Relaxed crystal structures

LiAuF4 (I4/mcm), relaxed in r2SCAN+rVV10:
{"group": "I4/mcm", "cell": {"a": 5.335, "c": 10.078}, "sites": [["Li", "4a", 0, 0, 0.25], ["Au", "4d", 0, 0.5, 0], ["F", "16l", 0.1803, 0.6803, 0.1371]]}

LiAuF4 (Ibam), relaxed in r2SCAN+rVV10:
{"group": "Ibam", "cell": {"a": 6.102, "b": 4.786, "c": 10.127}, "sites": [["Li", "4a", 0, 0, 0.25], ["Au", "4d", 0, 0.5, 0], ["F", "16k", 0.1317, 0.7359, 0.1332]]}

LiBF4 (I41/amd), relaxed in r2SCAN+rVV10:
{"group": "I4_1/amd", "origin": 2, "cell": {"a": 6.302, "c": 5.595}, "sites": [["Li", "4a", 0, 0.75, 0.125], ["B", "4b", 0, 0.25, 0.375], ["F", "16h", 0, 0.0714, 0.2256]]}

LiCuF4 (I4/mcm), relaxed in r2SCAN+rVV10:
{"group": "I4/mcm", "cell": {"a": 5.082, "c": 9.49}, "sites": [["Li", "4a", 0, 0, 0.25], ["Cu", "4d", 0, 0.5, 0], ["F", "16l", 0.176, 0.676, 0.1288]]}

LiBF4 (I41/a), relaxed in r2SCAN+rVV10:
{"group": "I4_1/a", "origin": 2, "cell": {"a": 4.112, "c": 14.383}, "sites": [["B", "4a", 0, 0.25, 0.125], ["Li", "4b", 0, 0.25, 0.625], ["F", "16f", 0.1852, 0.0364, 0.1796]]}
